Relaxed point defects in Y2TiO5 (Pnma)

Each is one defect in a periodic cell, named by the atoms that it adds and removes. Nearby atoms may have rearranged, and its site needn't be the most stable one. Unless it was free, the lattice is the bulk crystal's, which may come from another functional.

Ca in place of one Y atom (CaO60Ti12Y23, charge +1), loosely relaxed in r2SCAN:
96
Lattice="10.3412 0 0 0 11.0616 0 0 0 11.2422" pbc="T T T"
O 2.317 0.913 0.497
O 2.322 4.604 0.495
O 2.339 8.306 0.536
Y 3.775 2.756 0.629
Y 3.763 6.443 0.642
Y 3.765 10.168 0.67
O 5.135 0.916 1.176
O 5.115 4.623 1.158
O 5.093 8.304 1.203
O 7.984 0.921 1.285
Ti 8.547 2.795 1.292
O 7.939 4.64 1.275
Ti 8.566 6.489 1.309
O 7.891 8.3 1.275
Ti 8.551 10.119 1.305
O 10.297 2.83 1.633
O 10.308 6.505 1.719
O 10.307 10.097 1.668
Y 0.998 0.942 2.417
Y 1.138 4.646 2.474
Y 1.224 8.327 2.535
O 2.484 2.712 2.571
O 2.525 6.415 2.634
O 2.498 10.4 2.814
O 7.744 2.777 3.006
O 7.723 6.489 3.013
O 7.712 10.131 3.008
Y 6.423 0.925 3.084
Y 6.437 4.643 3.056
Y 6.362 8.309 3.108
O 5.165 2.839 3.66
O 5.131 6.431 3.894
O 5.148 10.154 3.938
Ti 3.464 2.929 4.091
Ti 3.403 6.465 4.308
O 2.829 8.313 4.278
O 10.255 0.919 4.372
O 2.747 4.59 4.437
O 10.279 4.648 4.404
O 10.313 8.286 4.419
Ti 3.425 10.099 4.403
O 2.956 1.178 4.73
Y 8.947 2.763 4.972
Y 8.906 6.475 4.962
Y 8.928 10.133 4.975
O 7.496 0.929 5.118
O 7.496 4.609 5.108
O 7.492 8.3 5.12
O 3.067 2.2 5.852
O 2.819 6.485 6.106
O 2.829 10.107 6.152
Y 1.272 4.693 6.292
Y 1.374 8.312 6.28
Ca 1.208 0.84 6.46
O 0.037 2.886 6.791
O 0.035 6.451 6.796
O 10.295 9.992 6.819
O 7.589 2.765 6.912
Ti 6.953 4.6 6.931
O 7.58 6.451 6.907
Ti 6.94 8.29 6.949
O 7.551 10.135 6.918
Ti 6.966 0.91 6.956
O 5.205 4.568 7.311
O 5.246 0.896 7.41
O 5.203 8.274 7.354
O 2.633 4.527 8.13
Y 3.957 6.431 8.113
Y 4.037 2.716 8.194
O 2.623 8.277 8.227
Y 3.96 10.123 8.157
O 2.71 0.925 8.27
O 7.795 4.617 8.644
O 7.826 0.92 8.65
Y 9.133 2.778 8.711
Y 9.115 6.458 8.734
O 7.783 8.289 8.655
Y 9.122 10.116 8.732
O 0.079 0.922 9.409
O 0.066 4.613 9.487
O 0.047 8.276 9.534
Ti 1.801 0.913 9.902
Ti 1.8 4.589 9.889
O 2.431 6.423 9.93
Ti 1.782 8.284 9.928
O 2.453 2.767 9.962
O 5.21 6.451 10.047
O 2.404 10.12 9.962
O 5.225 2.763 10.051
O 5.195 10.138 10.101
Y 6.584 0.912 10.595
Y 6.572 4.632 10.59
Y 6.54 8.293 10.595
O 7.986 2.775 10.732
O 8.006 6.464 10.736
O 7.986 10.135 10.742

Ca in place of one Y atom (CaO60Ti12Y23, charge +3), loosely relaxed in r2SCAN:
96
Lattice="10.3412 0 0 0 11.0616 0 0 0 11.2422" pbc="T T T"
O 2.429 0.924 0.419
O 2.353 4.588 0.507
O 2.354 8.32 0.507
Y 3.804 2.751 0.676
Y 3.766 6.453 0.655
Y 3.802 10.153 0.674
O 5.196 0.923 1.193
O 5.113 4.61 1.198
O 5.113 8.297 1.198
O 8.058 0.923 1.308
Ti 8.571 2.813 1.316
O 7.898 4.633 1.281
Ti 8.578 6.456 1.337
O 7.897 8.275 1.288
Ti 8.572 10.097 1.311
O 10.303 2.921 1.608
O 10.306 9.988 1.601
O 10.31 6.455 1.774
Ca 1.019 0.925 2.173
Y 1.214 4.601 2.498
Y 1.214 8.308 2.498
O 2.56 6.453 2.623
O 2.569 2.623 2.69
O 2.572 10.287 2.691
O 7.734 2.789 3.032
O 7.722 6.451 3.032
O 7.74 10.122 3.032
Y 6.419 0.923 3.123
Y 6.358 4.616 3.1
Y 6.359 8.289 3.101
O 5.143 2.748 3.91
O 5.152 6.452 3.911
O 5.145 10.157 3.912
Ti 3.402 2.891 4.293
Ti 3.424 6.453 4.306
Ti 3.403 10.015 4.295
O 1.269 0.915 4.439
O 10.186 0.927 4.403
O 2.796 4.62 4.356
O 10.317 4.608 4.439
O 2.796 8.287 4.352
O 10.319 8.301 4.439
Y 8.887 2.88 5.002
Y 8.999 6.455 4.951
Y 8.888 10.029 5.01
O 7.624 0.921 5.13
O 7.506 4.644 5.133
O 7.504 8.263 5.13
O 2.833 2.547 6.027
O 2.833 10.351 6.031
O 2.849 6.455 6.115
Y 1.392 4.619 6.284
Y 1.393 8.287 6.284
Y 1.27 0.921 6.684
O 0.023 2.821 6.796
O 0.082 6.451 6.801
O 0.022 10.085 6.799
O 7.567 2.795 6.927
O 7.616 6.451 6.91
O 7.562 10.113 6.926
Ti 7.01 0.924 6.95
Ti 6.957 4.633 6.969
Ti 6.954 8.272 6.966
O 5.284 0.924 7.345
O 5.22 4.633 7.346
O 5.216 8.273 7.34
Y 4.069 2.773 8.123
Y 3.964 6.453 8.133
Y 4.069 10.132 8.122
O 2.656 4.568 8.187
O 2.652 8.338 8.19
O 2.807 0.921 8.271
O 7.849 0.921 8.649
Y 9.142 2.793 8.743
O 7.806 4.641 8.665
O 7.8 8.268 8.658
Y 9.142 10.109 8.748
Y 9.196 6.451 8.753
O 0.185 0.923 9.195
O 0.079 4.6 9.493
O 0.076 8.3 9.499
Ti 1.865 0.922 9.885
O 2.448 2.773 9.939
Ti 1.812 4.6 9.912
O 2.426 6.451 9.932
Ti 1.811 8.302 9.914
O 2.444 10.132 9.941
O 5.242 2.771 10.066
O 5.225 6.454 10.072
O 5.239 10.14 10.064
Y 6.583 0.924 10.602
Y 6.551 4.636 10.598
Y 6.557 8.281 10.602
O 8.016 2.762 10.743
O 8.014 10.133 10.742
O 8.045 6.456 10.752

Ca in place of one Y atom (CaO60Ti12Y23, atomic moments summing to 0.9 μB), loosely relaxed in r2SCAN:
96
Lattice="10.3412 0 0 0 11.0616 0 0 0 11.2422" pbc="T T T"
O 2.377 0.921 0.448
O 2.327 4.606 0.499
O 2.328 8.304 0.496
Y 3.763 2.745 0.639
Y 3.77 6.453 0.648
Y 3.766 10.157 0.638
O 5.141 0.926 1.188
O 5.104 4.611 1.182
O 5.106 8.291 1.183
O 7.962 0.922 1.298
Ti 8.552 2.788 1.323
O 7.886 4.623 1.294
Ti 8.548 6.453 1.33
O 7.885 8.283 1.293
Ti 8.55 10.118 1.322
O 10.277 2.876 1.677
O 10.284 6.452 1.745
O 10.276 10.028 1.672
Ca 1.064 0.919 2.412
Y 1.188 4.605 2.512
Y 1.188 8.303 2.511
O 2.553 2.73 2.616
O 2.528 6.456 2.596
O 2.554 10.167 2.608
O 7.717 2.773 3.036
O 7.712 6.453 3.039
O 7.718 10.133 3.037
Y 6.404 0.923 3.1
Y 6.379 4.615 3.103
Y 6.381 8.292 3.103
O 5.144 2.78 3.873
O 5.122 6.454 3.881
O 5.143 10.126 3.862
Ti 3.411 2.794 4.274
O 2.758 4.612 4.327
Ti 3.388 6.454 4.288
O 2.757 8.296 4.334
Ti 3.41 10.112 4.26
O 2.845 0.92 4.379
O 10.291 4.612 4.449
O 10.29 8.295 4.447
O 10.261 0.923 4.524
Y 8.938 2.756 4.983
Y 8.929 6.455 4.98
Y 8.939 10.149 4.984
O 7.478 0.922 5.133
O 7.496 4.612 5.133
O 7.494 8.295 5.133
O 2.844 2.739 6.098
O 2.841 6.452 6.109
O 2.85 10.176 6.094
Y 1.332 0.925 6.289
Y 1.392 4.615 6.269
Y 1.387 8.288 6.268
O 0.058 2.79 6.825
O 0.06 6.454 6.803
O 0.061 10.117 6.826
O 7.6 2.765 6.927
O 7.596 6.453 6.925
O 7.6 10.142 6.927
Ti 6.963 0.923 6.959
Ti 6.963 4.608 6.954
Ti 6.962 8.299 6.954
O 5.227 0.924 7.366
O 5.223 4.605 7.354
O 5.223 8.302 7.355
Y 3.974 2.763 8.14
Y 3.976 6.452 8.126
Y 3.978 10.147 8.141
O 2.646 0.923 8.202
O 2.642 4.612 8.2
O 2.641 8.294 8.197
O 7.816 0.922 8.66
Y 9.139 2.767 8.747
O 7.811 4.611 8.656
Y 9.138 6.453 8.737
O 7.811 8.295 8.656
Y 9.14 10.138 8.746
O 0.051 0.922 9.521
O 0.056 4.614 9.503
O 0.055 8.292 9.508
Ti 1.798 0.922 9.906
O 2.419 2.776 9.927
Ti 1.791 4.607 9.909
O 2.423 6.453 9.944
Ti 1.79 8.299 9.912
O 2.42 10.131 9.926
O 5.219 2.764 10.059
O 5.221 6.451 10.054
O 5.222 10.144 10.056
Y 6.585 0.924 10.609
Y 6.566 4.61 10.6
Y 6.563 8.295 10.599
O 7.997 2.775 10.745
O 8.014 6.453 10.744
O 7.995 10.131 10.743

Ca in place of one Y atom (CaO60Ti12Y23, charge +2, atomic moments summing to 0.9 μB), loosely relaxed in r2SCAN:
96
Lattice="10.3412 0 0 0 11.0616 0 0 0 11.2422" pbc="T T T"
O 2.461 0.922 0.424
O 2.352 4.588 0.509
O 2.351 8.317 0.508
Y 3.766 6.454 0.639
Y 3.814 2.758 0.665
Y 3.813 10.146 0.664
O 5.2 0.921 1.199
O 5.109 4.614 1.207
O 5.11 8.292 1.208
O 8.054 0.921 1.322
Ti 8.569 2.809 1.313
O 7.891 4.629 1.295
Ti 8.573 6.453 1.335
O 7.888 8.277 1.295
Ti 8.568 10.095 1.314
O 10.312 2.917 1.575
O 10.311 9.985 1.577
O 10.31 6.452 1.769
Ca 1.03 0.921 2.111
Y 1.204 4.598 2.494
Y 1.204 8.306 2.493
O 2.552 6.452 2.623
O 2.557 2.6 2.717
O 2.554 10.304 2.717
O 7.75 2.789 3.046
O 7.726 6.453 3.037
O 7.749 10.118 3.046
Y 6.452 0.923 3.112
Y 6.39 4.618 3.093
Y 6.39 8.288 3.094
O 5.162 2.75 3.906
O 5.152 6.453 3.908
O 5.16 10.156 3.905
O 10.18 0.929 4.298
Ti 3.422 2.906 4.292
O 2.793 4.624 4.349
Ti 3.425 6.452 4.301
O 2.793 8.281 4.349
Ti 3.421 9.999 4.291
O 1.184 0.931 4.434
O 10.307 4.607 4.439
O 10.308 8.299 4.439
Y 8.839 2.899 5.026
Y 8.959 6.453 4.963
Y 8.839 10.009 5.025
O 7.636 0.923 5.148
O 7.493 4.647 5.143
O 7.493 8.262 5.144
O 2.816 2.522 6
O 2.811 10.383 5.998
O 2.837 6.452 6.105
Y 1.385 4.615 6.275
Y 1.385 8.29 6.275
Y 1.271 0.924 6.758
O 0.011 2.798 6.782
O 0.084 6.452 6.792
O 0.011 10.109 6.78
O 7.555 2.799 6.942
O 7.639 6.453 6.933
O 7.556 10.11 6.942
Ti 7.009 0.923 6.964
Ti 6.956 4.649 6.981
Ti 6.957 8.26 6.982
O 5.279 0.922 7.341
O 5.214 4.644 7.341
O 5.215 8.264 7.342
Y 4.075 2.783 8.144
Y 3.953 6.453 8.138
Y 4.074 10.122 8.146
O 2.653 4.57 8.173
O 2.652 8.335 8.173
O 2.838 0.922 8.277
O 7.852 0.923 8.658
O 7.805 4.63 8.674
O 7.806 8.278 8.673
Y 9.124 2.794 8.753
Y 9.173 6.453 8.755
Y 9.124 10.113 8.753
O 0.218 0.924 9.173
O 0.083 4.594 9.483
O 0.082 8.311 9.484
Ti 1.891 0.923 9.896
O 2.465 2.774 9.933
Ti 1.814 4.594 9.906
O 2.421 6.452 9.925
Ti 1.814 8.312 9.906
O 2.461 10.132 9.932
O 5.251 2.769 10.068
O 5.228 6.452 10.067
O 5.25 10.138 10.068
Y 6.612 0.923 10.626
Y 6.577 4.629 10.618
Y 6.575 8.276 10.618
O 8.018 2.769 10.743
O 8.016 10.137 10.743
O 8.046 6.454 10.752

Ca in place of one Y atom (CaO120Ti24Y47, charge -1), relaxed in r2SCAN:
192
Lattice="-10.3412 -11.0616 0 10.3412 -11.0616 0 -10.3412 0 11.2422" pbc="T T T"
O -7.952 -10.14 0.439
O 2.338 -17.508 0.48
O -8.003 -13.833 0.48
O 2.33 -13.827 0.488
O 2.335 -10.14 0.486
O 2.33 -6.453 0.487
Y -6.572 -15.668 0.636
Y 3.77 -15.674 0.636
Y -6.586 -11.974 0.646
Y 3.77 -11.985 0.631
Y -6.586 -8.306 0.646
Y 3.769 -8.295 0.631
O -5.233 -17.519 1.183
O -5.215 -13.838 1.18
O 5.108 -13.824 1.183
O -5.203 -10.14 1.182
O 5.121 -10.14 1.181
O -5.214 -6.443 1.18
Ti -1.788 -19.345 1.332
O -2.455 -17.506 1.3
Ti -1.791 -15.674 1.335
O -2.42 -13.828 1.305
Ti -1.785 -11.984 1.334
O -2.411 -10.14 1.305
O 7.934 -10.14 1.302
Ti -1.785 -8.296 1.334
O -2.42 -6.453 1.305
Ti -1.79 -4.606 1.335
O -2.454 -2.775 1.301
Ti -1.788 -0.936 1.332
O -0.067 -19.267 1.688
O -0.053 -15.671 1.728
O -10.408 -12.075 1.688
O -0.045 -11.985 1.722
O -0.045 -8.296 1.721
O -0.053 -4.61 1.728
Y 1.213 -17.531 2.511
Y -9.128 -13.811 2.511
Y 1.204 -13.833 2.506
Ca -9.178 -10.14 2.47
Y 1.203 -10.14 2.505
Y 1.204 -6.448 2.506
O -7.805 -15.674 2.579
O 2.536 -15.669 2.579
O -7.771 -12.015 2.58
O 2.531 -11.983 2.579
O -7.771 -8.266 2.58
O 2.531 -8.297 2.579
O -2.636 -19.354 3.042
O -2.636 -15.669 3.041
O -2.63 -11.983 3.038
O -2.63 -8.298 3.038
O -2.636 -4.612 3.041
O -2.636 -0.926 3.042
Y -3.966 -17.514 3.114
Y -3.971 -13.824 3.112
Y -3.974 -10.14 3.115
Y 6.389 -10.14 3.11
Y -3.97 -6.456 3.112
Y -3.966 -2.766 3.114
O -5.224 -19.357 3.886
O -5.22 -15.667 3.892
O -5.205 -11.988 3.887
O 5.117 -11.985 3.886
O -5.205 -8.292 3.888
O -5.22 -4.614 3.892
O -7.596 -17.516 4.313
Ti -6.96 -15.662 4.286
O -7.594 -13.839 4.329
O 2.745 -13.826 4.313
Ti -6.954 -11.967 4.265
Ti 3.38 -11.986 4.282
O -7.527 -10.14 4.347
O 2.746 -10.14 4.313
Ti -6.954 -8.313 4.266
Ti 3.38 -8.294 4.282
O -7.595 -6.442 4.329
Ti -6.96 -4.619 4.286
O -0.055 -17.513 4.443
O -10.396 -13.83 4.443
O -0.054 -13.826 4.434
O -0.052 -10.14 4.433
O -0.053 -6.455 4.434
O -10.429 -10.14 4.529
Y -1.399 -15.678 4.983
Y -11.729 -11.97 4.984
Y -1.4 -11.985 4.985
Y -11.729 -8.311 4.984
Y -1.4 -8.295 4.985
Y -1.399 -4.603 4.983
O -2.845 -17.511 5.133
O -2.834 -13.826 5.132
O -13.208 -10.14 5.133
O -2.831 -10.14 5.133
O -2.834 -6.453 5.132
O -2.845 -2.769 5.133
O -7.492 -19.359 6.109
O -7.491 -15.682 6.114
O -7.509 -11.998 6.109
O 2.849 -11.984 6.108
O -7.509 -8.284 6.109
O -7.492 -4.599 6.114
Y -8.926 -10.141 6.235
Y -8.929 -17.513 6.256
Y -8.927 -13.826 6.254
Y 1.411 -13.83 6.256
Y 1.413 -10.14 6.258
Y -8.928 -6.454 6.254
O -10.282 -15.681 6.806
O -10.279 -12.006 6.823
O 0.064 -11.981 6.805
O -10.279 -8.275 6.823
O 0.064 -8.299 6.804
O -10.283 -4.599 6.806
O -2.74 -15.671 6.926
O -13.081 -11.982 6.926
O -2.737 -11.983 6.926
O -13.081 -8.298 6.926
O -2.737 -8.297 6.927
O -2.74 -4.609 6.926
Ti -3.372 -17.518 6.953
Ti -13.714 -13.824 6.953
Ti -3.372 -13.827 6.954
Ti -13.718 -10.14 6.956
Ti -3.373 -10.14 6.955
Ti -3.372 -6.453 6.955
O -5.111 -17.516 7.346
O -5.111 -13.827 7.345
O -5.113 -10.14 7.342
O -5.111 -6.453 7.346
O -5.111 -2.764 7.346
O -15.455 -10.14 7.353
Y -6.364 -19.356 8.132
Y -6.364 -15.671 8.127
Y -16.706 -11.985 8.132
Y -6.374 -11.983 8.115
Y -6.374 -8.297 8.115
Y -6.365 -4.609 8.127
O -7.687 -21.202 8.199
O -7.691 -17.509 8.2
O -7.692 -13.83 8.205
O -7.692 -10.14 8.205
O -7.692 -6.45 8.205
O -7.692 -2.771 8.2
Y -11.537 -15.67 8.733
O -12.863 -13.826 8.657
O -2.523 -13.828 8.656
Y -11.532 -11.984 8.731
Y -1.192 -11.982 8.742
O -12.86 -10.14 8.658
O -2.524 -10.14 8.657
Y -11.532 -8.296 8.731
Y -1.192 -8.299 8.742
O -12.863 -6.454 8.657
O -2.523 -6.452 8.656
Y -11.537 -4.609 8.733
O -10.284 -17.512 9.508
O -10.284 -13.833 9.521
O -10.283 -10.141 9.519
O 0.055 -10.141 9.518
O -10.284 -6.448 9.52
O -10.284 -2.769 9.508
Ti -8.538 -21.202 9.906
O -7.917 -19.348 9.921
Ti -8.545 -17.515 9.905
O -7.907 -15.669 9.934
Ti -8.544 -13.829 9.906
O -18.258 -11.994 9.921
O -7.915 -11.985 9.934
Ti -8.544 -10.14 9.903
O -7.915 -8.296 9.934
Ti -8.544 -6.451 9.906
O -7.907 -4.611 9.934
Ti -8.545 -2.765 9.905
O -5.108 -15.672 10.054
O -15.447 -11.984 10.055
O -5.115 -11.983 10.054
O -15.447 -8.296 10.054
O -5.115 -8.296 10.054
O -5.108 -4.607 10.054
Y -14.102 -13.827 10.605
Y -3.765 -13.828 10.602
Y -14.102 -10.14 10.604
Y -3.754 -10.14 10.607
Y -14.102 -6.453 10.605
Y -3.766 -6.452 10.602
O -2.334 -11.991 10.745
O -2.335 -8.29 10.745
O -12.663 -15.669 10.75
O -12.666 -11.985 10.754
O -12.666 -8.296 10.754
O -12.663 -4.611 10.75
